Relaxed structures from a DFT study of a regular O atom near the interface of amorphous Al2O3 on amorphous In3GaZn2O8

They can include metastable forms and reference structures, such as a clean host or a free molecule. Learned potentials proposed many of the starting structures, and made any amorphous part.

A reaction's end (Al52Ga10HIn30O158Zn20, charge +1), relaxed in r2SCAN:
271
Lattice="11 0 0 0 11 0 0 0 26.1985" pbc="T T T"
O 0.33 10.07 0.207
O 7.536 9.471 0.25
In 8.248 3.505 0.388
In 2.556 3.732 0.646
O 5.546 7.159 0.635
Zn 6.921 0.23 0.805
Zn 3.591 0.331 0.762
O 9.238 5.162 1.008
Ga 5.731 5.264 1.044
In 3.467 7.443 1.096
In 9.396 9.11 1.073
O 5.975 3.181 1.154
O 1.318 7.734 1.159
O 3.856 5.204 1.427
In 0.09 6.032 1.4
Zn 0.046 2.404 1.623
O 9.177 2.224 1.713
O 3.272 9.668 1.732
O 3.297 2.017 1.925
Zn 1.337 9.717 1.95
O 1.051 3.949 2.276
O 5.847 0.091 2.44
O 9.45 7.482 2.394
O 0.866 0.78 2.579
O 8.854 10.505 2.585
Zn 8.473 5.709 2.706
In 5.334 2.107 2.789
O 6.539 5.61 2.75
O 3.949 7.251 3.162
Zn 4.116 5.165 3.425
Ga 10.324 0.086 3.518
Ga 2.345 1.523 3.483
Zn 8.868 2.714 3.531
In 4.298 9.452 3.546
O 0.573 6.493 3.61
O 0.243 9.428 3.629
O 7.161 1.944 3.949
O 9.45 4.488 4.017
Ga 10.205 7.727 4.098
O 4.701 3.499 4.222
O 6.149 8.92 4.244
In 7.269 10.688 4.151
O 3.546 0.348 4.296
In 0.651 4.419 4.31
Zn 2.317 7.099 4.262
In 6.425 6.87 4.532
O 10.052 1.502 4.616
O 2.652 5.267 4.839
O 1.779 2.556 4.914
O 8.551 7.12 4.992
O 2.936 8.701 5.2
Zn 1.183 9.491 5.359
In 6.317 2.868 5.622
O 8.861 10.17 5.568
O 6.874 4.973 5.662
O 10.855 8.09 5.894
O 6.353 0.47 6.021
Zn 4.327 0.46 6.056
In 8.97 4.977 6.054
In 3.142 3.834 6.182
O 5.142 6.86 6.2
O 0.127 4.81 6.32
In 9.163 1.043 6.479
Zn 1.165 1.576 6.534
O 4.532 2.337 6.635
O 8.127 2.942 6.754
In 8.879 8.395 6.798
O 1.178 10.649 6.857
Zn 0.384 6.551 7.035
In 3.891 8.194 7.044
Zn 5.88 5.462 7.287
O 10.609 2.018 7.519
O 9.367 6.419 7.649
O 4.295 10.227 7.627
O 2.163 2.74 7.819
O 1.772 7.749 7.862
O 7.175 8.716 7.928
O 4.162 4.698 8.034
In 6.439 10.736 8.028
Ga 0.914 9.461 8.198
O 8.352 0.569 8.401
In 4.055 2.564 8.706
In 7.799 2.784 8.844
O 10.164 9.186 8.796
O 6.814 4.836 8.908
O 5.959 1.72 9.002
In 0.376 3.06 9.099
O 4.445 7.807 9.117
Zn 8.647 5.589 9.244
O 9.441 3.855 9.732
Zn 2.17 7.423 9.762
In 6.594 8.055 9.823
O 1.825 9.646 9.818
In 3.978 9.824 9.806
O 3.418 0.885 10.041
In 4.724 5.308 9.979
In 9.299 0.11 10.173
O 6.06 10.072 10.157
O 10.926 1.335 10.343
Ga 10.091 8.103 10.34
O 1.736 3.965 10.389
O 8.486 7.181 10.417
O 0.447 6.955 10.633
Zn 1.509 0.388 10.695
O 4.491 3.305 10.715
H 3.76 1.028 10.941
O 7.99 1.696 10.897
Zn 6.025 1.792 10.982
O 3.137 6.397 11.057
O 5.987 6.463 11.161
O 9.836 9.552 11.531
Ga 2.844 3.107 11.633
In 9.234 2.986 11.902
In 1.297 5.502 11.937
O 3.737 9.518 11.979
O 2.126 1.494 12.22
Zn 7.84 6.418 12.183
In 4.5 7.436 12.338
O 10.868 3.996 12.475
O 5.305 1.21 12.636
O 7.954 4.556 12.626
O 6.243 8.534 12.72
Zn 5.56 10.32 12.722
O 2.858 4.362 12.918
O 10.055 1.403 13.286
Ga 9.914 8.992 13.314
O 8.703 7.591 13.51
Ga 0.876 1.488 13.574
In 2.481 9.428 13.646
O 0.614 8.412 13.758
O 0.767 5.737 14.047
O 3.391 7.509 14.02
Ga 5.888 1.992 14.195
O 5.657 3.847 14.213
Al 10.941 4.226 14.212
Al 7.488 4.201 14.293
O 7.7 2.393 14.407
O 1.412 -0.001 14.506
Zn 3.862 4.492 14.454
In 7.133 8.55 14.608
O 6.338 10.513 14.646
O 0.969 2.902 14.74
O 9.402 9.949 14.832
Al 0.704 7.144 15.008
O 9.421 4.457 15.096
In 9.154 1.095 15.207
O 7.258 5.699 15.353
O 3.067 9.393 15.711
O 5.237 1.584 15.928
O 4.046 5.798 15.946
O 10.163 7.286 15.906
Al 3.637 7.651 15.877
O 5.614 7.707 15.944
Al 8.947 5.974 15.968
O 1.91 6.909 16.232
Al 1.839 10.555 16.242
Al 6.141 0.079 16.291
O 3.018 3.556 16.282
Al 9.74 9.002 16.344
Al 5.765 5.885 16.418
Al 1.232 2.663 16.516
O 8.047 8.525 16.633
O 10.395 2.079 16.679
Al 2.358 5.217 16.711
O 7.825 0.418 16.781
O 2.073 1.165 16.86
O 0.293 9.758 16.905
Al 4.541 2.886 16.96
O 0.639 4.351 17
O 5.735 4.199 17.221
Al 9.768 3.611 17.363
O 5.479 9.872 17.391
Al 6.513 8.306 17.503
O 8.873 5.193 17.554
O 8.036 2.905 17.806
O 3.845 7.779 17.871
O 6.606 6.443 17.971
Al 7.256 4.469 18.125
O 2.585 10.286 18.204
Al 7.904 1.252 18.338
Al 4.076 9.434 18.357
O 4.196 2.059 18.453
O 2.529 5.329 18.459
Al 2.534 1.158 18.707
Al 0.828 9.657 18.654
O 1.418 2.608 18.768
Al 2.69 6.993 18.955
Al 1.088 4.403 19.099
O 6.455 0.643 19.162
O 10.194 3.528 19.164
O 1.31 8.039 19.153
O 10.129 9.133 19.237
O 6.799 8.586 19.254
O 9.315 0.915 19.356
O 0.023 5.793 19.442
O 0.78 0.244 19.541
Al 10.871 1.884 19.52
Al 7.191 6.854 19.7
O 7.479 4.778 19.873
Al 9.414 5.078 19.944
Al 10.644 7.48 19.901
Al 5.059 1.592 19.968
O 8.903 6.853 20.034
O 4.507 9.407 20.144
Al 6.356 10.042 20.295
Al 9.455 10.383 20.253
O 3.329 0.928 20.4
O 3.403 6.821 20.553
O 1.814 4.34 20.899
O 5.906 6.438 20.875
O 5.889 2.883 20.963
O 7.951 10.249 21.071
O 0.422 1.935 21.259
Al 6.11 4.683 21.322
Al 4.797 7.811 21.301
O 5.546 0.415 21.386
Al 0.933 0.221 21.454
O 2.061 9.858 21.544
Al 3.77 10.532 21.481
O 9.813 4.664 21.623
Al 2.916 5.53 21.645
O 0.126 7.468 21.617
O 10.395 10.424 21.724
O 6.135 8.834 21.974
Al 1.347 3.122 22.09
O 4.335 4.611 22.21
Al 6.478 1.728 22.296
Al 1.676 8.184 22.388
Al 0.08 5.785 22.52
O 3.594 8.288 22.593
O 8.144 2.305 22.684
Al 7.532 9.6 22.657
O 7.157 4.874 22.829
O 1.853 6.328 22.805
O 2.739 2.436 23.003
Al 8.795 4.106 22.97
O 0.609 4.066 23.334
O 3.957 10.935 23.295
O 0.988 0.446 23.426
Al 10.421 10.01 23.421
Al 4.114 3.428 23.516
O 8.949 8.911 23.47
O 7.009 0.1 23.577
O 5.56 2.412 23.687
O 9.788 5.902 23.767
Al 2.624 0.88 23.878
O 0.718 8.828 23.861
O 4.964 6.432 24.108
Al 8.494 1.485 24.248
Al 6.516 5.762 24.242
Al 4.102 7.904 24.218
Al 5.385 10.799 24.349
Al 9.207 7.389 24.42
O 9.802 0.323 24.563
O 9.312 3.367 24.599
O 5.343 9.097 24.825
O 7.514 7.117 24.85
Al 0.041 3.853 24.965
O 3.978 3.389 25.303
Al 0.5 0.61 25.354
O 2.776 8.041 25.351
O 2.32 0.623 25.555
Al 5.658 2.586 25.591
O 6.563 4.599 25.58
Al 0.985 8.413 25.621
O 7.431 1.779 25.654
O 5.161 0.761 25.831
O 10.232 7.767 25.801
Al 6.507 8.209 25.833
O 0.429 2.332 25.863
O 1 4.95 25.972

A reaction's end (Al52Ga10HIn30O158Zn20, charge +1), relaxed in HSE06:
271
Lattice="11 0 0 0 11 0 0 0 26.1985" pbc="T T T"
O 0.326 10.055 0.208
O 7.537 9.462 0.251
In 8.249 3.518 0.39
In 2.587 3.762 0.65
O 5.534 7.179 0.604
Zn 6.914 0.218 0.798
Zn 3.59 0.344 0.766
O 9.252 5.162 1.023
Ga 5.748 5.3 1.038
O 5.998 3.199 1.136
In 3.473 7.469 1.098
O 1.322 7.71 1.141
In 9.385 9.089 1.076
O 3.876 5.227 1.417
In 0.107 6.013 1.41
Zn 0.065 2.436 1.606
O 9.195 2.261 1.71
O 3.275 9.677 1.746
O 3.309 2.043 1.916
Zn 1.339 9.707 1.943
O 1.06 3.991 2.275
O 5.857 0.135 2.439
O 9.48 7.488 2.404
O 0.877 0.807 2.557
O 8.866 10.498 2.578
O 6.54 5.672 2.746
Zn 8.48 5.73 2.713
In 5.367 2.136 2.768
O 3.934 7.276 3.156
Zn 4.135 5.181 3.413
Ga 10.342 0.104 3.473
Ga 2.354 1.546 3.466
Zn 8.891 2.725 3.535
O 0.594 6.519 3.628
O 0.261 9.453 3.632
In 4.279 9.459 3.571
O 7.177 1.969 3.948
O 9.46 4.507 4.027
Ga 10.224 7.748 4.11
In 7.272 10.709 4.144
O 4.737 3.511 4.181
O 6.154 8.942 4.177
O 3.505 0.342 4.298
In 0.667 4.454 4.314
Zn 2.343 7.114 4.306
O 10.054 1.482 4.601
In 6.442 6.922 4.557
O 2.69 5.279 4.843
O 1.789 2.592 4.881
O 8.558 7.16 4.999
O 2.968 8.712 5.249
Zn 1.209 9.509 5.366
In 6.325 2.909 5.596
O 8.809 10.19 5.61
O 6.868 5.019 5.656
O 10.851 8.131 5.904
Zn 4.324 0.526 6.039
O 6.329 0.483 5.974
In 8.974 5.004 6.047
In 3.139 3.871 6.2
O 0.129 4.867 6.301
O 5.231 7.015 6.289
In 9.169 1.072 6.464
Zn 1.178 1.595 6.499
O 4.549 2.404 6.613
O 8.116 2.966 6.741
In 8.875 8.419 6.814
O 1.174 10.671 6.861
Zn 0.389 6.597 7.045
In 3.919 8.297 7.134
Zn 5.876 5.5 7.277
O 10.615 2.086 7.444
O 9.358 6.444 7.63
O 4.305 10.345 7.658
O 2.169 2.788 7.762
O 1.807 7.773 7.874
O 7.217 8.793 8.016
In 6.457 10.785 7.975
O 4.187 4.734 8.051
Ga 0.949 9.467 8.195
O 8.375 0.595 8.381
In 4.052 2.564 8.694
In 7.787 2.791 8.835
O 10.217 9.184 8.829
O 5.967 1.71 8.924
O 6.846 4.845 8.886
In 0.374 3.068 9.045
Zn 8.645 5.624 9.235
O 4.396 8.057 9.243
O 9.44 3.861 9.709
Zn 2.313 7.495 9.797
O 1.878 9.711 9.792
In 6.597 8.21 9.907
In 3.986 10.135 9.885
In 4.879 5.276 9.985
In 9.29 0.074 10.146
O 3.32 1.175 10.199
O 6.078 10.237 10.201
O 10.871 1.347 10.263
O 1.827 3.77 10.369
O 8.538 7.221 10.411
Ga 10.186 8.074 10.36
Zn 1.504 0.468 10.529
O 0.568 6.935 10.648
O 4.731 3.335 10.66
Zn 5.996 1.587 10.927
O 7.987 1.658 10.883
O 3.24 6.306 11.039
O 6.046 6.552 11.12
Ga 3.128 2.848 11.476
O 9.872 9.544 11.53
In 1.443 5.316 11.835
H 0.998 2.352 11.898
In 9.18 2.982 11.869
O 3.693 9.55 12.026
Zn 7.879 6.424 12.142
O 1.66 1.682 12.203
In 4.505 7.487 12.267
O 10.917 3.843 12.408
O 7.962 4.557 12.595
O 5.245 1.265 12.686
O 6.207 8.597 12.713
O 2.929 4.082 12.823
Zn 5.471 10.368 12.845
Ga 9.895 8.99 13.311
O 9.971 1.387 13.382
O 8.664 7.615 13.496
In 2.459 9.315 13.668
Ga 0.742 1.38 13.81
O 0.589 8.366 13.756
O 0.828 5.659 13.927
O 3.437 7.433 13.989
Al 10.954 4.176 14.139
Ga 5.849 2.07 14.212
O 5.668 3.914 14.217
Al 7.51 4.217 14.271
O 7.661 2.416 14.444
Zn 3.849 4.528 14.361
O 1.483 10.93 14.539
In 7.098 8.517 14.602
O 6.337 10.475 14.687
O 0.941 2.884 14.806
O 9.432 9.943 14.843
Al 0.698 7.041 14.935
O 9.43 4.483 14.975
In 9.052 1.083 15.263
O 7.272 5.684 15.355
O 3.067 9.309 15.711
O 5.212 1.577 15.928
O 4.048 5.736 15.934
Al 8.962 5.922 15.944
O 10.173 7.224 15.854
Al 3.637 7.577 15.865
O 5.614 7.657 15.948
O 1.901 6.822 16.166
Al 6.103 0.066 16.31
O 2.986 3.513 16.331
Al 9.762 8.941 16.305
Al 1.866 10.478 16.291
Al 5.772 5.834 16.407
Al 1.219 2.638 16.59
O 8.063 8.491 16.614
O 10.359 2.052 16.704
Al 2.357 5.168 16.726
O 7.777 0.407 16.814
O 2.037 1.11 16.879
O 0.3 9.687 16.918
Al 4.519 2.864 16.983
O 0.615 4.319 17.064
O 5.734 4.163 17.232
Al 9.766 3.559 17.437
O 5.473 9.827 17.391
O 8.874 5.13 17.518
Al 6.533 8.267 17.492
O 8.03 2.871 17.866
O 3.825 7.724 17.865
O 6.62 6.401 17.965
Al 7.256 4.445 18.128
O 2.587 10.231 18.194
Al 7.888 1.22 18.378
Al 4.079 9.373 18.356
O 4.186 2.013 18.466
O 2.517 5.303 18.471
Al 2.521 1.109 18.719
Al 0.818 9.611 18.667
O 1.405 2.571 18.765
Al 2.687 6.957 18.974
Al 1.073 4.377 19.1
O 6.439 0.6 19.18
O 10.19 3.493 19.215
O 1.306 7.997 19.166
O 6.79 8.544 19.246
O 10.137 9.098 19.267
O 9.318 0.876 19.366
O 0.792 0.209 19.54
Al 10.872 1.844 19.537
O 0.008 5.76 19.461
Al 7.186 6.815 19.698
O 7.481 4.757 19.877
Al 10.639 7.446 19.918
Al 5.047 1.547 19.985
Al 9.407 5.053 19.978
O 8.897 6.823 20.036
O 4.502 9.365 20.142
Al 6.346 9.998 20.3
Al 9.454 10.349 20.265
O 3.321 0.878 20.406
O 3.408 6.787 20.566
O 1.814 4.314 20.903
O 5.904 6.402 20.876
O 5.885 2.848 20.973
O 7.945 10.22 21.066
O 0.439 1.903 21.262
Al 6.105 4.65 21.333
Al 4.801 7.776 21.309
O 5.537 0.38 21.395
Al 0.939 0.191 21.458
O 2.049 9.822 21.545
Al 3.765 10.48 21.49
O 9.808 4.647 21.648
O 0.121 7.438 21.629
Al 2.913 5.501 21.654
O 10.392 10.414 21.729
O 6.139 8.809 21.96
Al 1.345 3.102 22.094
O 4.331 4.581 22.22
Al 6.482 1.693 22.306
Al 1.668 8.159 22.393
Al 0.078 5.765 22.532
O 3.594 8.288 22.584
O 8.139 2.302 22.696
Al 7.525 9.589 22.656
O 7.15 4.861 22.837
O 1.854 6.311 22.806
O 2.731 2.419 23.017
Al 8.788 4.103 22.988
O 0.609 4.052 23.333
O 3.946 10.921 23.295
O 0.985 0.417 23.426
Al 10.421 10.004 23.426
Al 4.115 3.397 23.52
O 8.946 8.911 23.466
O 7.002 0.093 23.562
O 5.555 2.38 23.692
O 9.785 5.895 23.774
Al 2.614 0.859 23.878
O 0.709 8.808 23.861
O 4.973 6.455 24.073
Al 6.515 5.774 24.235
Al 4.104 7.918 24.213
Al 8.515 1.504 24.259
Al 5.381 10.815 24.337
Al 9.211 7.391 24.413
O 9.804 0.321 24.561
O 9.318 3.36 24.604
O 7.515 7.129 24.831
O 5.349 9.111 24.807
Al 0.053 3.83 24.965
O 3.994 3.387 25.303
Al 0.5 0.591 25.358
O 2.782 8.051 25.35
O 2.317 0.604 25.551
O 7.437 1.788 25.65
Al 5.667 2.577 25.592
O 6.58 4.635 25.587
Al 0.981 8.405 25.621
O 5.167 0.758 25.831
O 10.224 7.774 25.797
Al 6.507 8.219 25.81
O 0.425 2.31 25.85
O 1.01 4.919 25.974

A reaction's end (Al52Ga10HIn30O158Zn20, charge +1), relaxed in HSE06:
271
Lattice="11 0 0 0 11 0 0 0 26.1985" pbc="T T T"
O 0.334 10.03 0.219
O 7.523 9.444 0.264
In 8.262 3.51 0.391
O 5.539 7.158 0.642
In 2.583 3.728 0.655
Zn 6.912 0.207 0.81
Zn 3.598 0.313 0.773
O 9.251 5.139 1.095
Ga 5.745 5.272 1.06
In 3.468 7.439 1.105
In 9.369 9.059 1.088
O 5.976 3.188 1.154
O 1.308 7.667 1.166
O 3.865 5.2 1.421
In 0.119 5.957 1.467
Zn 0.064 2.425 1.621
O 9.194 2.267 1.736
O 3.268 9.648 1.765
O 3.3 2.022 1.925
Zn 1.327 9.673 1.953
O 1.05 3.979 2.324
O 9.452 7.478 2.445
O 5.858 0.136 2.451
O 0.865 0.778 2.563
O 8.852 10.483 2.578
In 5.348 2.135 2.795
O 6.528 5.637 2.786
Zn 8.463 5.729 2.758
O 3.906 7.226 3.173
Zn 4.087 5.164 3.414
Ga 10.331 0.08 3.475
Ga 2.34 1.515 3.468
Zn 8.883 2.726 3.557
O 0.24 9.423 3.644
In 4.251 9.428 3.597
O 0.541 6.466 3.704
O 7.156 1.992 3.953
O 9.479 4.492 4.135
Ga 10.176 7.728 4.15
In 7.258 10.686 4.139
O 4.681 3.508 4.224
O 6.131 8.919 4.186
O 3.519 0.34 4.305
Zn 2.306 7.085 4.317
In 0.639 4.399 4.402
O 10.021 1.456 4.6
In 6.391 6.897 4.588
O 1.762 2.55 4.887
O 2.614 5.253 4.883
O 8.507 7.117 5.041
O 2.965 8.667 5.248
Zn 1.19 9.434 5.368
In 6.349 2.867 5.647
O 8.798 10.134 5.607
O 6.793 4.985 5.712
O 10.819 8.085 5.926
Zn 4.343 0.499 6.049
O 6.366 0.479 5.976
In 3.223 3.805 6.122
In 8.886 5.044 6.097
O 5.206 7.012 6.332
In 9.15 1.03 6.459
Zn 1.274 1.473 6.523
O 0.102 4.745 6.582
O 4.58 2.368 6.651
O 8.183 2.973 6.749
O 1.324 10.583 6.843
In 8.837 8.439 6.893
Zn 0.353 6.609 7.12
In 3.892 8.293 7.174
Zn 5.807 5.498 7.345
O 10.693 1.766 7.531
O 9.318 6.471 7.648
O 4.324 10.322 7.638
O 2.175 2.83 7.673
O 1.797 7.775 7.909
In 6.437 10.783 8.006
O 4.166 4.726 8.159
O 7.199 8.8 8.163
Ga 0.972 9.494 8.241
O 8.364 0.565 8.368
In 0.256 3.459 8.485
In 4.019 2.603 8.747
In 7.775 2.801 8.845
O 10.216 9.195 8.81
O 5.974 1.74 8.856
O 6.826 4.846 8.921
Zn 8.578 5.682 9.27
O 4.317 8.114 9.323
O 9.442 3.927 9.541
Zn 2.365 7.462 9.82
O 1.787 9.854 9.839
In 3.897 10.154 9.888
In 9.419 0.134 10.079
O 3.369 1.172 10.128
In 4.952 5.188 10.113
In 6.634 8.324 10.131
O 1.49 3.916 10.166
O 6 10.357 10.264
O 10.822 1.558 10.43
Ga 10.233 8.104 10.378
O 8.575 7.25 10.454
Zn 1.489 0.693 10.593
O 4.761 3.247 10.725
H 1.051 3.259 10.728
O 0.632 6.989 10.674
Zn 6.082 1.453 10.844
O 8.02 1.678 10.832
O 3.287 6.252 11.086
O 6.071 6.552 11.188
O 9.881 9.576 11.513
In 9.398 2.914 11.733
Ga 3.562 2.408 11.926
In 1.544 5.311 11.878
O 3.695 9.557 12.046
Zn 7.969 6.349 12.154
In 4.51 7.516 12.293
O 2.13 1.284 12.355
O 10.956 4.004 12.389
O 8.047 4.482 12.52
O 6.249 8.69 12.593
O 5.125 1.378 12.68
O 2.998 3.954 12.791
Zn 5.376 10.41 12.831
O 10.056 1.465 13.332
Ga 9.916 9.003 13.284
O 8.666 7.631 13.472
Ga 0.87 1.435 13.639
O 0.596 8.354 13.728
In 2.408 9.43 13.659
O 0.981 5.638 14.009
O 3.418 7.516 13.986
Al 10.998 4.2 14.123
Ga 5.882 2.1 14.239
O 5.699 3.934 14.167
Al 7.575 4.203 14.202
O 7.684 2.402 14.443
Zn 3.844 4.51 14.359
In 7.114 8.575 14.54
O 6.282 10.521 14.626
O 1.313 10.931 14.594
O 0.975 2.888 14.753
O 9.406 9.954 14.803
O 9.462 4.51 14.928
Al 0.74 7.064 14.94
In 9.145 1.105 15.206
O 7.295 5.682 15.298
O 3.054 9.368 15.706
O 10.186 7.241 15.826
Al 3.639 7.627 15.844
O 5.217 1.598 15.925
O 4.057 5.77 15.89
Al 8.976 5.932 15.903
O 5.633 7.687 15.89
O 1.918 6.877 16.206
Al 6.119 0.085 16.28
O 3.009 3.539 16.295
Al 5.792 5.851 16.345
Al 9.759 8.958 16.274
Al 1.823 10.513 16.287
Al 1.226 2.648 16.52
O 8.059 8.521 16.575
O 10.381 2.075 16.676
Al 2.368 5.196 16.704
O 7.798 0.428 16.76
O 2.053 1.142 16.885
O 0.275 9.705 16.934
Al 4.528 2.89 16.977
O 0.641 4.317 17.052
O 5.747 4.185 17.192
Al 9.779 3.564 17.432
O 5.481 9.849 17.362
O 8.887 5.136 17.477
Al 6.536 8.282 17.458
O 8.04 2.88 17.85
O 6.633 6.42 17.92
O 3.853 7.751 17.851
Al 7.268 4.459 18.093
O 2.581 10.253 18.203
Al 7.905 1.22 18.339
Al 4.083 9.405 18.335
O 4.202 2.047 18.463
O 2.536 5.313 18.454
Al 2.535 1.137 18.716
Al 0.819 9.618 18.674
O 1.416 2.578 18.807
Al 2.704 6.972 18.949
Al 1.095 4.381 19.09
O 6.455 0.609 19.159
O 10.191 3.497 19.209
O 1.318 8.002 19.162
O 6.795 8.555 19.221
O 10.146 9.098 19.284
O 9.324 0.881 19.352
O 0.019 5.757 19.457
O 0.783 0.208 19.565
Al 10.881 1.852 19.551
Al 7.193 6.822 19.668
O 7.482 4.772 19.848
Al 10.65 7.446 19.913
Al 5.069 1.565 19.97
Al 9.415 5.053 19.976
O 8.905 6.823 20.022
O 4.511 9.384 20.131
Al 6.359 10.009 20.28
Al 9.467 10.361 20.264
O 3.345 0.897 20.395
O 3.414 6.795 20.55
O 1.822 4.322 20.907
O 5.915 6.417 20.862
O 5.899 2.865 20.969
O 7.953 10.22 21.058
O 0.435 1.904 21.284
Al 6.116 4.667 21.323
Al 4.803 7.789 21.291
O 5.559 0.397 21.387
Al 0.935 0.19 21.472
Al 3.78 10.508 21.477
O 9.808 4.645 21.648
Al 2.921 5.513 21.648
O 0.13 7.437 21.627
O 2.068 9.835 21.562
O 10.39 10.413 21.745
O 6.135 8.82 21.957
Al 1.355 3.107 22.095
O 4.339 4.592 22.222
Al 6.484 1.714 22.302
Al 1.675 8.158 22.396
Al 0.082 5.765 22.532
O 3.599 8.258 22.591
Al 7.53 9.587 22.645
O 8.144 2.297 22.713
O 7.154 4.861 22.839
O 1.857 6.307 22.809
O 2.738 2.416 23.021
Al 8.797 4.103 23
O 0.614 4.048 23.341
O 3.961 10.921 23.29
O 0.99 0.409 23.446
Al 10.418 9.988 23.435
Al 4.121 3.403 23.522
O 8.941 8.899 23.465
O 7.015 0.083 23.578
O 5.563 2.387 23.697
O 9.783 5.894 23.77
Al 2.624 0.853 23.883
O 0.707 8.793 23.871
O 4.966 6.426 24.13
Al 6.515 5.755 24.25
Al 4.094 7.891 24.223
Al 8.493 1.462 24.262
Al 5.387 10.792 24.341
Al 9.202 7.383 24.415
O 9.803 0.301 24.575
O 9.324 3.364 24.622
O 7.51 7.114 24.845
O 5.335 9.09 24.82
Al 0.063 3.804 24.97
O 3.994 3.375 25.308
Al 0.509 0.568 25.363
O 2.771 8.025 25.367
O 2.329 0.588 25.559
Al 5.665 2.565 25.601
O 6.593 4.617 25.606
Al 0.968 8.377 25.634
O 7.438 1.777 25.667
O 5.169 0.742 25.833
O 10.208 7.763 25.805
Al 6.494 8.197 25.824
O 0.43 2.287 25.867
O 1.003 4.886 26.002
